Relaxed surfaces of Sb16Te3 (R-3m)

Miller indices refer to the conventional cell with roughly a = 4.4 Å, c = 109.7 Å. A slab's termination, or an adsorbate's site, needn't be the most stable one. Unless it was free, the lattice is the bulk crystal's, which may come from another functional.

A (0001) slab (16 Sb and 3 Te atoms), relaxed in RPBE with the first 15 atoms held:
19
Lattice="4.3268 0 0 -2.1634 3.7471 0 0 0 48.5444" pbc="T T F"
Sb 2.163 1.249 10.973
Sb 0 0 12.52
Sb 0 2.498 14.783
Sb 2.163 1.249 16.332
Sb 0 0 18.592
Sb 0 2.498 20.14
Sb 2.163 1.249 22.4
Sb 0 0 23.949
Sb 0 2.498 26.211
Sb 2.163 1.249 27.759
Sb 0 0 30.039
Sb 0 2.498 31.592
Te 2.163 1.249 34.039
Sb 0 0 35.754
Te 0 2.498 37.722
Sb 0 0 6.809
Sb 0 2.498 8.37
Sb 2.163 1.249 39.782
Te 0 0 41.481

A (0001) slab with N added as an adsorbate (1 N, 48 Sb and 9 Te atoms), relaxed in RPBE with the first 51 atoms held:
58
Lattice="0 7.4943 0 -6.4902 3.7471 0 0 0 48.5444" pbc="T T F"
Te 0 0 5.813
Te -2.163 3.747 5.813
Te -4.327 7.494 5.813
Sb -2.163 1.249 7.513
Sb -4.327 4.996 7.513
Sb 0 4.996 7.513
Te -4.327 2.498 9.573
Te 0 2.498 9.573
Te -2.163 6.245 9.573
Sb 0 0 11.54
Sb -2.163 3.747 11.54
Sb -4.327 7.494 11.54
Te -2.163 1.249 13.256
Te -4.327 4.996 13.256
Te 0 4.996 13.256
Sb -4.327 2.498 15.703
Sb 0 2.498 15.703
Sb -2.163 6.245 15.703
Sb 0 0 17.255
Sb -2.163 3.747 17.255
Sb -4.327 7.494 17.255
Sb -2.163 1.249 19.535
Sb -4.327 4.996 19.535
Sb 0 4.996 19.535
Sb -4.327 2.498 21.083
Sb 0 2.498 21.083
Sb -2.163 6.245 21.083
Sb 0 0 23.345
Sb -2.163 3.747 23.345
Sb -4.327 7.494 23.345
Sb -2.163 1.249 24.894
Sb -4.327 4.996 24.894
Sb 0 4.996 24.894
Sb -4.327 2.498 27.154
Sb 0 2.498 27.154
Sb -2.163 6.245 27.154
Sb 0 0 28.703
Sb -2.163 3.747 28.703
Sb -4.327 7.494 28.703
Sb -2.163 1.249 30.963
Sb -4.327 4.996 30.963
Sb 0 4.996 30.963
Sb -4.327 2.498 32.512
Sb 0 2.498 32.512
Sb -2.163 6.245 32.512
Sb 0 0 34.774
Sb -2.163 3.747 34.774
Sb -4.327 7.494 34.774
Sb -2.163 1.249 36.322
Sb -4.327 4.996 36.322
Sb 0 4.996 36.322
Sb -2.184 6.194 38.778
Sb -4.306 9.941 38.778
Sb 0 2.461 39.263
Sb -2.322 3.829 40.406
Sb -4.168 7.576 40.406
Sb 0 6.802 40.777
N 0 1.274 40.91

A (0001) slab with N added as an adsorbate (1 N, 48 Sb and 9 Te atoms), relaxed in RPBE with the first 51 atoms held:
58
Lattice="0 7.4943 0 -6.4902 3.7471 0 0 0 48.5444" pbc="T T F"
Sb 0 0 5.559
Sb -2.163 3.747 5.559
Sb -4.327 7.494 5.559
Sb -4.327 2.498 7.12
Sb 0 2.498 7.12
Sb -2.163 6.245 7.12
Sb -2.163 1.249 9.723
Sb -4.327 4.996 9.723
Sb 0 4.996 9.723
Sb 0 0 11.27
Sb -2.163 3.747 11.27
Sb -4.327 7.494 11.27
Sb -4.327 2.498 13.533
Sb 0 2.498 13.533
Sb -2.163 6.245 13.533
Sb -2.163 1.249 15.082
Sb -4.327 4.996 15.082
Sb 0 4.996 15.082
Sb 0 0 17.342
Sb -2.163 3.747 17.342
Sb -4.327 7.494 17.342
Sb -4.327 2.498 18.89
Sb 0 2.498 18.89
Sb -2.163 6.245 18.89
Sb -2.163 1.249 21.15
Sb -4.327 4.996 21.15
Sb 0 4.996 21.15
Sb 0 0 22.699
Sb -2.163 3.747 22.699
Sb -4.327 7.494 22.699
Sb -4.327 2.498 24.961
Sb 0 2.498 24.961
Sb -2.163 6.245 24.961
Sb -2.163 1.249 26.509
Sb -4.327 4.996 26.509
Sb 0 4.996 26.509
Sb 0 0 28.789
Sb -2.163 3.747 28.789
Sb -4.327 7.494 28.789
Sb -4.327 2.498 30.342
Sb 0 2.498 30.342
Sb -2.163 6.245 30.342
Te -2.163 1.249 32.789
Te -4.327 4.996 32.789
Te 0 4.996 32.789
Sb 0 0 34.504
Sb -2.163 3.747 34.504
Sb -4.327 7.494 34.504
Te -4.327 2.498 36.472
Te 0 2.498 36.472
Te -2.163 6.245 36.472
Sb -2.111 1.22 38.515
Sb -6.439 8.713 38.515
Sb -4.292 4.976 39.126
Te -0.202 7.399 40.318
Te -4.346 7.717 40.318
Te -1.587 3.415 40.577
N -3.292 4.399 40.781

A (0001) slab (48 Sb and 9 Te atoms), relaxed in RPBE with the first 51 atoms held:
57
Lattice="0 7.4943 0 -6.4902 3.7471 0 0 0 48.5444" pbc="T T F"
Te 0 0 5.813
Te -2.163 3.747 5.813
Te -4.327 7.494 5.813
Sb -2.163 1.249 7.513
Sb -4.327 4.996 7.513
Sb 0 4.996 7.513
Te -4.327 2.498 9.573
Te 0 2.498 9.573
Te -2.163 6.245 9.573
Sb 0 0 11.54
Sb -2.163 3.747 11.54
Sb -4.327 7.494 11.54
Te -2.163 1.249 13.256
Te -4.327 4.996 13.256
Te 0 4.996 13.256
Sb -4.327 2.498 15.703
Sb 0 2.498 15.703
Sb -2.163 6.245 15.703
Sb 0 0 17.255
Sb -2.163 3.747 17.255
Sb -4.327 7.494 17.255
Sb -2.163 1.249 19.535
Sb -4.327 4.996 19.535
Sb 0 4.996 19.535
Sb -4.327 2.498 21.083
Sb 0 2.498 21.083
Sb -2.163 6.245 21.083
Sb 0 0 23.345
Sb -2.163 3.747 23.345
Sb -4.327 7.494 23.345
Sb -2.163 1.249 24.894
Sb -4.327 4.996 24.894
Sb 0 4.996 24.894
Sb -4.327 2.498 27.154
Sb 0 2.498 27.154
Sb -2.163 6.245 27.154
Sb 0 0 28.703
Sb -2.163 3.747 28.703
Sb -4.327 7.494 28.703
Sb -2.163 1.249 30.963
Sb -4.327 4.996 30.963
Sb 0 4.996 30.963
Sb -4.327 2.498 32.512
Sb 0 2.498 32.512
Sb -2.163 6.245 32.512
Sb 0 0 34.774
Sb -2.163 3.747 34.774
Sb -4.327 7.494 34.774
Sb -2.163 1.249 36.322
Sb -4.327 4.996 36.322
Sb 0 4.996 36.322
Sb 0 2.497 38.911
Sb -2.164 6.244 38.911
Sb -4.327 9.991 38.911
Sb -2.163 3.746 40.472
Sb -4.327 7.493 40.472
Sb 0 7.492 40.472
